Relaxed structures from a DFT study of F at the coincidence interface of Rh(111) with Ta-terminated WC-type TaN(0001)

They can include metastable forms and reference structures, such as a clean host or a free molecule. Learned potentials proposed many of the starting structures, and made any amorphous part.

A periodic cell (FN39Rh96Ta52), relaxed in r2SCAN with the first 42 atoms held:
188
Lattice="10.7495 0 0 -5.3747 9.3093 0 -5.3747 3.1031 24.1894" pbc="T T T"
Rh 2.995 0.157 0.047
Rh 0.379 0.377 0.047
Rh -3.879 7.311 0.047
N 0.799 2.875 20.367
N 3.673 3.554 20.371
N -4.192 4.278 20.402
N -1.276 5.026 20.371
N 1.623 5.718 20.35
N -6.252 6.426 20.367
N -3.349 7.147 20.393
N -0.427 7.853 20.367
N 2.473 8.575 20.371
N -5.403 9.31 20.393
N -2.502 10.007 20.393
N 0.404 10.711 20.402
N -7.465 11.475 20.402
Ta 0.372 4.586 21.834
Ta 3.23 5.201 21.834
Ta 1.268 7.368 21.834
Ta -3.751 8.821 21.839
Ta 5.277 3.033 21.867
Ta -2.529 3.896 21.867
Ta -4.65 5.93 21.858
Ta -1.665 6.715 21.858
Ta -6.618 8.068 21.858
Ta -0.798 9.489 21.858
Ta -8.628 10.225 21.867
Ta -5.806 11.045 21.858
Ta -2.97 11.681 21.858
Rh 0.361 3.271 24.041
Rh 3.103 3.512 24.026
Rh -1.027 5.54 24.026
Rh 1.623 5.718 23.971
Rh -6.376 5.848 24.041
Rh 0.135 8.035 24.041
Rh -7.955 8.103 24.026
Rh -5.049 8.054 24.039
Rh -2.438 8.081 24.039
Rh -3.767 10.329 24.039
Rh -3.614 5.725 24.094
Rh -6.501 10.251 24.094
Rh -1.139 10.488 24.094
Rh 5.678 1.819 2.114
Rh 8.341 1.88 2.122
Rh 4.3 4.125 2.122
Rh -1.106 4.196 2.126
Rh 1.629 4.168 2.118
Rh 6.958 4.157 2.123
Rh 0.268 6.487 2.116
Rh 2.957 6.508 2.118
Rh 1.659 8.842 2.122
Rh 2.998 1.799 2.161
Rh 0.282 1.9 2.172
Rh -2.469 6.488 2.164
Rh 5.593 6.475 2.169
Rh -3.756 8.826 2.237
Rh -1.022 8.787 2.169
Rh 4.324 8.879 2.162
Rh -1.074 1.09 4.334
Rh 4.314 1.058 4.328
Rh 6.995 1.066 4.302
Rh -2.421 3.411 4.313
Rh 0.272 3.421 4.329
Rh 2.947 3.395 4.326
Rh 5.63 3.382 4.304
Rh -3.779 5.716 4.332
Rh -1.07 5.73 4.327
Rh 1.611 5.722 4.314
Rh 4.275 5.71 4.325
Rh 0.288 8.036 4.327
Rh 2.955 8.046 4.323
Rh 1.617 1.084 4.361
Rh -5.118 8.048 4.355
Rh -2.405 8.045 4.361
Rh -1.087 2.621 6.502
Rh 1.588 2.639 6.531
Rh 4.28 2.638 6.497
Rh 6.977 2.621 6.474
Rh 5.642 4.947 6.493
Rh -2.4 4.954 6.496
Rh 0.271 4.954 6.542
Rh 2.938 4.951 6.538
Rh -3.753 7.272 6.502
Rh -1.053 7.286 6.526
Rh 1.604 7.267 6.536
Rh 4.283 7.252 6.508
Rh -5.123 9.602 6.503
Rh -2.423 9.617 6.518
Rh 0.263 9.612 6.497
Rh 2.939 9.583 6.492
Rh 8.296 1.797 8.645
Rh 7.029 4.183 8.642
Rh 4.269 8.804 8.645
Rh 0.229 1.813 8.713
Rh 2.915 1.871 8.696
Rh 5.589 1.891 8.665
Rh -1.061 4.144 8.703
Rh 4.303 4.207 8.687
Rh -2.386 6.519 8.681
Rh 2.934 6.508 8.749
Rh 5.679 6.487 8.663
Rh -3.756 8.839 8.654
Rh 1.557 8.826 8.699
Rh -1.108 8.873 8.719
Rh 1.602 4.171 8.761
Rh 0.25 6.499 8.76
Rh -5.139 8.071 10.7
Rh -2.392 3.288 10.804
Rh 5.704 3.524 10.843
Rh 1.477 10.404 10.825
Rh -3.64 5.719 10.928
Rh 3.041 3.529 11.008
Rh -1.028 5.572 11.048
Rh 4.332 5.837 10.995
Rh 0.136 8.027 11.017
Rh -2.448 8.078 10.996
Rh 2.76 8.07 11.018
Rh -6.56 10.277 10.976
Rh -3.812 10.358 10.983
Rh -1.14 10.518 10.966
Rh 0.336 3.307 11.052
Rh 1.6 5.72 11.121
F -4.91 7.601 12.979
Ta -0.419 1.701 13.225
Ta 2.389 2.439 13.214
Ta 5.256 2.955 13.207
Ta -2.485 3.86 13.191
Ta 3.225 5.195 13.239
Ta -4.656 5.608 13.192
Ta -1.695 6.726 13.222
Ta 1.228 7.348 13.241
Ta 3.919 8.124 13.219
Ta -3.529 9.036 13.214
Ta -0.754 9.489 13.212
Ta 2.103 10.263 13.206
Ta 0.354 4.592 13.254
N -2.078 2.156 14.681
N 0.799 2.888 14.713
N 3.673 3.543 14.708
N -4.178 4.238 14.701
N -1.27 5.016 14.708
N 1.617 5.713 14.728
N 4.48 6.381 14.7
N -3.265 7.136 14.718
N -0.419 7.851 14.713
N 2.47 8.568 14.702
N -5.391 9.369 14.69
N -2.478 10.028 14.704
N 0.411 10.702 14.707
Ta 2.458 2.376 16.11
Ta 5.348 3.071 16.107
Ta -2.51 3.803 16.099
Ta 0.382 4.528 16.116
Ta 3.279 5.232 16.108
Ta -4.576 5.953 16.084
Ta -1.681 6.669 16.107
Ta 1.218 7.386 16.115
Ta -6.626 8.104 16.09
Ta -3.743 8.814 16.088
Ta -0.835 9.529 16.11
Ta 2.052 10.254 16.104
Ta -5.808 10.979 16.104
N 0.802 2.853 17.543
N 3.699 3.558 17.541
N -4.166 4.279 17.538
N -1.28 4.999 17.544
N 1.628 5.718 17.541
N -6.225 6.434 17.53
N -3.341 7.147 17.533
N -0.439 7.866 17.543
N 2.466 8.587 17.537
N -5.397 9.299 17.532
N -2.502 10.009 17.54
N 0.396 10.724 17.545
N -7.469 11.45 17.542
Ta 5.346 3.083 18.983
Ta -2.517 3.812 18.981
Ta 0.381 4.528 18.968
Ta 3.278 5.235 18.966
Ta -4.585 5.952 18.97
Ta -1.689 6.673 18.975
Ta 1.219 7.389 18.967
Ta -6.638 8.108 18.969
Ta -3.749 8.82 18.972
Ta -0.848 9.53 18.979
Ta -8.701 10.256 18.983
Ta -5.814 10.977 18.977
Ta -2.92 11.678 18.976

A periodic cell (FN39Rh95Ta52), relaxed in r2SCAN with the first 42 atoms held:
187
Lattice="10.7495 0 0 -5.3747 9.3093 0 -5.3747 3.1031 24.1894" pbc="T T T"
Rh 2.995 0.157 0.047
Rh 0.379 0.377 0.047
Rh -3.879 7.311 0.047
N 0.799 2.875 20.367
N 3.673 3.554 20.371
N -4.192 4.278 20.402
N -1.276 5.026 20.371
N 1.623 5.718 20.35
N -6.252 6.426 20.367
N -3.349 7.147 20.393
N -0.427 7.853 20.367
N 2.473 8.575 20.371
N -5.403 9.31 20.393
N -2.502 10.007 20.393
N 0.404 10.711 20.402
N -7.465 11.475 20.402
Ta 0.372 4.586 21.834
Ta 3.23 5.201 21.834
Ta 1.268 7.368 21.834
Ta -3.751 8.821 21.839
Ta 5.277 3.033 21.867
Ta -2.529 3.896 21.867
Ta -4.65 5.93 21.858
Ta -1.665 6.715 21.858
Ta -6.618 8.068 21.858
Ta -0.798 9.489 21.858
Ta -8.628 10.225 21.867
Ta -5.806 11.045 21.858
Ta -2.97 11.681 21.858
Rh 0.361 3.271 24.041
Rh 3.103 3.512 24.026
Rh -1.027 5.54 24.026
Rh 1.623 5.718 23.971
Rh -6.376 5.848 24.041
Rh 0.135 8.035 24.041
Rh -7.955 8.103 24.026
Rh -5.049 8.054 24.039
Rh -2.438 8.081 24.039
Rh -3.767 10.329 24.039
Rh -3.614 5.725 24.094
Rh -6.501 10.251 24.094
Rh -1.139 10.488 24.094
Rh 5.683 1.81 2.138
Rh 8.346 1.87 2.136
Rh 4.308 4.117 2.134
Rh 6.964 4.148 2.136
Rh -1.1 4.188 2.134
Rh 1.634 4.16 2.121
Rh 0.273 6.48 2.121
Rh 2.964 6.5 2.123
Rh 1.664 8.835 2.133
Rh 3.002 1.791 2.171
Rh 0.287 1.892 2.179
Rh -2.464 6.481 2.169
Rh 5.601 6.468 2.177
Rh -3.753 8.817 2.245
Rh -1.02 8.781 2.178
Rh 4.331 8.869 2.17
Rh 7.013 1.047 4.331
Rh -1.059 1.073 4.347
Rh -2.407 3.398 4.324
Rh 0.283 3.407 4.339
Rh 2.955 3.383 4.335
Rh 5.64 3.377 4.333
Rh -3.769 5.708 4.345
Rh -1.061 5.718 4.337
Rh 1.621 5.71 4.321
Rh 4.286 5.702 4.336
Rh 0.296 8.023 4.332
Rh 2.971 8.03 4.336
Rh 4.314 1.04 4.352
Rh 1.62 1.067 4.378
Rh -5.107 8.035 4.38
Rh -2.402 8.031 4.374
Rh -1.07 2.599 6.519
Rh 1.599 2.618 6.545
Rh 4.289 2.62 6.51
Rh 6.995 2.606 6.486
Rh -2.386 4.94 6.512
Rh 2.954 4.937 6.547
Rh 5.657 4.938 6.515
Rh 1.617 7.25 6.543
Rh 4.306 7.238 6.546
Rh -3.747 7.26 6.54
Rh -1.046 7.27 6.542
Rh -5.111 9.573 6.548
Rh -2.421 9.594 6.543
Rh 0.275 9.595 6.508
Rh 2.962 9.56 6.515
Rh 0.283 4.938 6.552
Rh 0.247 1.766 8.741
Rh 2.926 1.845 8.708
Rh 8.322 1.767 8.659
Rh 5.61 1.871 8.665
Rh -1.039 4.12 8.718
Rh 4.326 4.192 8.697
Rh 7.051 4.163 8.654
Rh -2.391 6.513 8.707
Rh 5.706 6.489 8.746
Rh 1.577 8.801 8.696
Rh -1.098 8.858 8.735
Rh 1.622 4.154 8.766
Rh 0.263 6.479 8.768
Rh 2.964 6.496 8.76
Rh -3.773 8.796 8.761
Rh 4.311 8.753 8.753
Rh -2.355 3.242 10.841
Rh 5.728 3.493 10.832
Rh 1.504 10.371 10.809
Rh -3.559 5.628 10.942
Rh 4.341 5.792 10.946
Rh 3.074 3.519 11.025
Rh -2.397 8.034 10.972
Rh 0.161 8.017 11.036
Rh 2.778 8.05 11.001
Rh -6.516 10.239 10.95
Rh -3.792 10.313 10.991
Rh -1.115 10.501 10.964
Rh 0.376 3.273 11.057
Rh -0.985 5.543 11.054
Rh 1.63 5.706 11.122
F -4.964 7.687 12.474
Ta -0.429 1.714 13.208
Ta 2.393 2.429 13.214
Ta 5.266 3.004 13.206
Ta -2.5 3.883 13.2
Ta 3.235 5.21 13.23
Ta -4.65 5.721 13.175
Ta -1.69 6.729 13.208
Ta 1.236 7.354 13.247
Ta 3.937 8.147 13.199
Ta -3.57 9.005 13.186
Ta -0.769 9.501 13.209
Ta 2.1 10.272 13.198
Ta 0.359 4.592 13.25
N -5.391 9.342 14.649
N -2.084 2.167 14.675
N 0.799 2.889 14.706
N 3.672 3.559 14.7
N -4.189 4.271 14.679
N -1.276 5.025 14.703
N 1.619 5.722 14.723
N 4.499 6.427 14.666
N -3.333 7.149 14.651
N -0.427 7.858 14.706
N 2.466 8.578 14.7
N -2.491 10.026 14.686
N 0.403 10.716 14.694
Ta 2.454 2.381 16.102
Ta 5.343 3.084 16.099
Ta -2.516 3.814 16.094
Ta 0.379 4.534 16.111
Ta 3.278 5.243 16.1
Ta -4.585 5.962 16.076
Ta -1.694 6.677 16.092
Ta 1.213 7.393 16.111
Ta -6.633 8.115 16.081
Ta -3.751 8.821 16.074
Ta -0.844 9.536 16.102
Ta 2.046 10.263 16.097
Ta -5.813 10.983 16.092
N 0.798 2.856 17.535
N 3.695 3.565 17.535
N -4.17 4.287 17.532
N -1.283 5.008 17.535
N 1.626 5.722 17.535
N -6.228 6.441 17.522
N -3.347 7.153 17.521
N -0.445 7.869 17.535
N 2.462 8.593 17.532
N -5.4 9.304 17.523
N -2.507 10.013 17.532
N 0.392 10.73 17.539
N -7.471 11.456 17.535
Ta 5.344 3.086 18.98
Ta -2.519 3.815 18.978
Ta 0.379 4.531 18.965
Ta 3.276 5.238 18.962
Ta -4.587 5.955 18.967
Ta -1.691 6.676 18.969
Ta 1.217 7.392 18.965
Ta -6.64 8.111 18.965
Ta -3.751 8.823 18.966
Ta -0.85 9.533 18.975
Ta -8.703 10.258 18.979
Ta -5.816 10.979 18.972
Ta -2.922 11.681 18.972

A slab (FN39Rh96Ta52, net moment 2.5 μB), relaxed in r2SCAN with the first 42 atoms held:
188
Lattice="10.7495 0 0 -5.3747 9.3093 0 0 0 34.85" pbc="T T F"
N 0.803 2.876 13.643
N 3.677 3.555 13.647
N -1.272 5.027 13.647
N 1.627 5.719 13.626
N 4.501 6.427 13.643
N -0.423 7.855 13.643
N 2.477 8.576 13.647
N 10.725 0.002 13.669
N 2.876 0.699 13.669
N 5.783 1.403 13.678
N 8.663 2.167 13.678
N 6.561 4.279 13.678
N -3.345 7.148 13.669
Ta 4.581 0.181 15.133
Ta 7.5 0.917 15.143
Ta -0.427 1.738 15.133
Ta 2.408 2.373 15.134
Ta 5.281 3.034 15.143
Ta 8.224 3.897 15.143
Ta 0.376 4.587 15.11
Ta 3.234 5.202 15.11
Ta 6.103 5.931 15.133
Ta -1.661 6.716 15.134
Ta 1.272 7.369 15.11
Ta 4.135 8.069 15.134
Ta -3.747 8.822 15.115
Rh 1.627 5.719 17.247
Rh 1.612 1.021 17.314
Rh 0.365 3.272 17.317
Rh 3.107 3.513 17.302
Rh -1.023 5.542 17.302
Rh 4.377 5.85 17.317
Rh 0.139 8.036 17.317
Rh -2.434 8.082 17.314
Rh 2.798 8.104 17.302
Rh 5.704 8.055 17.314
Rh 9.627 0.943 17.37
Rh 4.24 1.18 17.37
Rh 7.139 5.726 17.37
Rh 6.875 1.106 17.512
Rh 8.373 3.261 17.512
Rh 5.757 3.482 17.512
F 8.657 2.139 5.183
Ta 4.525 0.231 6.506
Ta 7.382 0.913 6.506
Ta -0.395 1.649 6.505
Ta 2.444 2.372 6.508
Ta 5.316 3.099 6.508
Ta 8.23 3.855 6.506
Ta 0.409 4.552 6.503
Ta 3.281 5.241 6.501
Ta 6.185 5.951 6.51
Ta -1.681 6.671 6.504
Ta 1.215 7.403 6.506
Ta 4.12 8.074 6.505
Ta -3.751 8.824 6.506
N 8.656 2.14 7.938
N 2.868 0.705 7.972
N 5.76 1.412 7.966
N 0.807 2.845 7.963
N 3.7 3.569 7.969
N 6.593 4.298 7.967
N -1.277 5.011 7.963
N 1.624 5.715 7.965
N 4.519 6.441 7.969
N -3.335 7.152 7.972
N -0.442 7.868 7.97
N 2.443 8.584 7.964
N 5.359 9.305 7.965
Ta 4.522 0.226 9.373
Ta 7.416 0.946 9.368
Ta -0.439 1.662 9.367
Ta 2.457 2.374 9.371
Ta 5.353 3.091 9.37
Ta 8.241 3.811 9.368
Ta 0.383 4.522 9.362
Ta 3.281 5.241 9.365
Ta 6.174 5.961 9.374
Ta -1.683 6.676 9.37
Ta 1.212 7.39 9.367
Ta 4.107 8.112 9.367
Ta -3.746 8.823 9.373
N 2.87 0.704 10.812
N 5.767 1.421 10.812
N 8.655 2.143 10.806
N 0.8 2.854 10.803
N 3.698 3.566 10.803
N 6.587 4.285 10.812
N -1.273 5.003 10.804
N 1.626 5.718 10.794
N 4.52 6.437 10.803
N -3.337 7.151 10.812
N -0.44 7.867 10.805
N 2.458 8.589 10.804
N 5.348 9.304 10.81
Ta -0.439 1.67 12.249
Ta 2.456 2.373 12.247
Ta 0.384 4.53 12.235
Ta 3.279 5.237 12.236
Ta -1.685 6.675 12.247
Ta 1.219 7.39 12.236
Ta 4.111 8.11 12.246
Ta 4.529 0.224 12.251
Ta 7.423 0.948 12.255
Ta 5.348 3.086 12.256
Ta 8.236 3.814 12.255
Ta 6.167 5.955 12.251
Ta -3.748 8.823 12.252
Rh 0.276 0.277 19.592
Rh 2.966 0.302 19.591
Rh 5.604 0.266 19.64
Rh 8.291 0.278 19.634
Rh -1.011 2.58 19.64
Rh 1.669 2.636 19.6
Rh 4.334 2.671 19.633
Rh -2.364 4.9 19.634
Rh 0.315 4.92 19.602
Rh 2.977 4.982 19.601
Rh 5.667 5.004 19.641
Rh -1.062 7.226 19.6
Rh -3.732 7.27 19.591
Rh 1.592 7.257 19.601
Rh 4.277 7.297 19.6
Rh 7.003 2.616 19.703
Rh 0.303 1.826 21.802
Rh 2.979 1.843 21.803
Rh 5.648 1.842 21.83
Rh 8.351 1.829 21.83
Rh -1.041 4.147 21.812
Rh 1.644 4.165 21.799
Rh 4.325 4.193 21.812
Rh 7.011 4.176 21.83
Rh -2.403 6.487 21.803
Rh 0.275 6.483 21.799
Rh 2.967 6.509 21.799
Rh 5.662 6.518 21.802
Rh -3.746 8.822 21.792
Rh -1.08 8.813 21.802
Rh 1.602 8.817 21.812
Rh 4.309 8.826 21.803
Rh 1.634 1.063 24.012
Rh 4.313 1.057 24.011
Rh 7.003 1.06 24.013
Rh 9.701 1.063 24.01
Rh 0.295 3.391 24.007
Rh 2.976 3.393 24.005
Rh 5.659 3.396 24.013
Rh 8.354 3.392 24.013
Rh -1.057 5.717 24.005
Rh 1.63 5.719 23.997
Rh 4.314 5.726 24.007
Rh 7.002 5.727 24.011
Rh -2.404 8.044 24.012
Rh 0.282 8.04 24.007
Rh 2.971 8.047 24.005
Rh 5.661 8.05 24.012
Rh 0.286 0.289 26.194
Rh 2.971 0.287 26.194
Rh 5.658 0.287 26.188
Rh 8.348 0.288 26.187
Rh -1.057 2.616 26.187
Rh 1.631 2.615 26.19
Rh 4.315 2.614 26.187
Rh 7.003 2.616 26.187
Rh -2.404 4.945 26.187
Rh 0.285 4.942 26.187
Rh 2.972 4.944 26.186
Rh 5.658 4.945 26.188
Rh -3.748 7.272 26.194
Rh -1.062 7.269 26.19
Rh 1.627 7.27 26.187
Rh 4.315 7.274 26.189
Rh 0.29 1.842 28.345
Rh 2.979 1.839 28.346
Rh 5.664 1.839 28.341
Rh 8.351 1.841 28.341
Rh -1.055 4.167 28.341
Rh 1.635 4.168 28.34
Rh 4.32 4.168 28.341
Rh 7.006 4.168 28.341
Rh -2.401 6.493 28.345
Rh 0.288 6.493 28.34
Rh 2.975 6.496 28.34
Rh 5.661 6.495 28.345
Rh -3.743 8.822 28.349
Rh -1.054 8.82 28.345
Rh 1.632 8.822 28.341
Rh 4.319 8.824 28.346

A slab (FN39Rh96Ta52, net moment 6 μB), relaxed in r2SCAN with the first 42 atoms held:
188
Lattice="10.7495 0 0 -5.3747 9.3093 0 0 0 34.85" pbc="T T F"
N 0.803 2.876 13.643
N 3.677 3.555 13.647
N -1.272 5.027 13.647
N 1.627 5.719 13.626
N 4.501 6.427 13.643
N -0.423 7.855 13.643
N 2.477 8.576 13.647
N 10.725 0.002 13.669
N 2.876 0.699 13.669
N 5.783 1.403 13.678
N 8.663 2.167 13.678
N 6.561 4.279 13.678
N -3.345 7.148 13.669
Ta 4.581 0.181 15.133
Ta 7.5 0.917 15.143
Ta -0.427 1.738 15.133
Ta 2.408 2.373 15.134
Ta 5.281 3.034 15.143
Ta 8.224 3.897 15.143
Ta 0.376 4.587 15.11
Ta 3.234 5.202 15.11
Ta 6.103 5.931 15.133
Ta -1.661 6.716 15.134
Ta 1.272 7.369 15.11
Ta 4.135 8.069 15.134
Ta -3.747 8.822 15.115
Rh 1.627 5.719 17.247
Rh 1.612 1.021 17.314
Rh 0.365 3.272 17.317
Rh 3.107 3.513 17.302
Rh -1.023 5.542 17.302
Rh 4.377 5.85 17.317
Rh 0.139 8.036 17.317
Rh -2.434 8.082 17.314
Rh 2.798 8.104 17.302
Rh 5.704 8.055 17.314
Rh 9.627 0.943 17.37
Rh 4.24 1.18 17.37
Rh 7.139 5.726 17.37
Rh 6.875 1.106 17.512
Rh 8.373 3.261 17.512
Rh 5.757 3.482 17.512
F 7.021 2.603 5.054
Ta 4.5 0.205 6.518
Ta 7.414 0.93 6.48
Ta -0.407 1.654 6.517
Ta 2.473 2.378 6.511
Ta 5.34 3.099 6.481
Ta 8.245 3.824 6.481
Ta 0.378 4.518 6.5
Ta 3.292 5.238 6.501
Ta 6.166 5.987 6.519
Ta -1.69 6.659 6.511
Ta 1.211 7.4 6.502
Ta 4.099 8.122 6.511
Ta -3.748 8.823 6.51
N 2.869 0.704 7.977
N 5.76 1.418 7.964
N 8.659 2.139 7.962
N 0.806 2.854 7.971
N 3.702 3.569 7.96
N 6.586 4.292 7.965
N -1.273 4.998 7.96
N 1.627 5.719 7.958
N 4.519 6.44 7.971
N -3.337 7.152 7.978
N -0.443 7.863 7.971
N 2.452 8.589 7.96
N 5.35 9.303 7.977
Ta 4.523 0.227 9.374
Ta 7.417 0.947 9.362
Ta -0.439 1.664 9.373
Ta 2.456 2.377 9.371
Ta 5.349 3.092 9.362
Ta 8.241 3.81 9.362
Ta 0.387 4.526 9.363
Ta 3.28 5.242 9.363
Ta 6.172 5.959 9.374
Ta -1.682 6.673 9.371
Ta 1.214 7.389 9.363
Ta 4.108 8.108 9.371
Ta -3.748 8.823 9.377
N 2.87 0.705 10.814
N 5.766 1.422 10.808
N 8.654 2.143 10.807
N 0.802 2.856 10.805
N 3.698 3.566 10.803
N 6.585 4.283 10.808
N -1.274 5.002 10.803
N 1.627 5.719 10.795
N 4.519 6.436 10.806
N -3.337 7.151 10.814
N -0.439 7.866 10.806
N 2.457 8.59 10.803
N 5.348 9.303 10.813
Ta 2.456 2.374 12.247
Ta 0.384 4.53 12.235
Ta 3.279 5.237 12.236
Ta -1.685 6.674 12.247
Ta 1.219 7.391 12.236
Ta 4.11 8.11 12.247
Ta 4.529 0.224 12.251
Ta 7.423 0.948 12.254
Ta -0.439 1.67 12.251
Ta 5.348 3.086 12.254
Ta 8.236 3.814 12.254
Ta 6.167 5.954 12.251
Ta -3.748 8.822 12.253
Rh 0.277 0.277 19.592
Rh 2.966 0.302 19.591
Rh 5.604 0.266 19.64
Rh 8.291 0.278 19.634
Rh -1.01 2.58 19.64
Rh 1.67 2.636 19.6
Rh 4.335 2.671 19.633
Rh -2.363 4.9 19.634
Rh 0.316 4.92 19.601
Rh 2.977 4.982 19.601
Rh 5.668 5.005 19.64
Rh -1.061 7.226 19.601
Rh -3.731 7.27 19.591
Rh 1.593 7.257 19.601
Rh 4.278 7.297 19.6
Rh 7.004 2.617 19.703
Rh 0.304 1.827 21.802
Rh 2.98 1.844 21.803
Rh 5.649 1.843 21.83
Rh 8.352 1.83 21.83
Rh -1.04 4.147 21.812
Rh 1.645 4.165 21.799
Rh 4.326 4.193 21.812
Rh 7.012 4.176 21.83
Rh -2.402 6.488 21.803
Rh 0.276 6.484 21.799
Rh 2.968 6.51 21.799
Rh 5.663 6.518 21.802
Rh -3.745 8.823 21.792
Rh -1.079 8.814 21.802
Rh 1.603 8.818 21.812
Rh 4.31 8.826 21.802
Rh 1.636 1.064 24.012
Rh 4.314 1.058 24.011
Rh 7.004 1.061 24.013
Rh 9.703 1.064 24.01
Rh 0.297 3.392 24.007
Rh 2.978 3.394 24.005
Rh 5.661 3.396 24.013
Rh 8.355 3.392 24.013
Rh -1.055 5.717 24.005
Rh 1.631 5.72 23.997
Rh 4.315 5.727 24.007
Rh 7.003 5.727 24.011
Rh -2.402 8.044 24.012
Rh 0.284 8.04 24.007
Rh 2.973 8.048 24.005
Rh 5.662 8.051 24.012
Rh 0.288 0.29 26.194
Rh 2.973 0.287 26.194
Rh 5.66 0.288 26.188
Rh 8.35 0.289 26.187
Rh -1.055 2.617 26.187
Rh 1.633 2.616 26.19
Rh 4.317 2.615 26.187
Rh 7.005 2.617 26.187
Rh -2.402 4.946 26.187
Rh 0.287 4.943 26.187
Rh 2.974 4.945 26.186
Rh 5.66 4.946 26.188
Rh -3.746 7.273 26.194
Rh -1.06 7.269 26.19
Rh 1.629 7.271 26.187
Rh 4.316 7.274 26.189
Rh 0.292 1.843 28.345
Rh 2.981 1.84 28.346
Rh 5.666 1.839 28.341
Rh 8.354 1.842 28.341
Rh -1.053 4.168 28.341
Rh 1.637 4.168 28.34
Rh 4.322 4.169 28.341
Rh 7.008 4.168 28.341
Rh -2.399 6.494 28.345
Rh 0.29 6.494 28.34
Rh 2.977 6.497 28.34
Rh 5.663 6.496 28.345
Rh -3.741 8.823 28.349
Rh -1.052 8.82 28.345
Rh 1.633 8.823 28.341
Rh 4.321 8.825 28.346
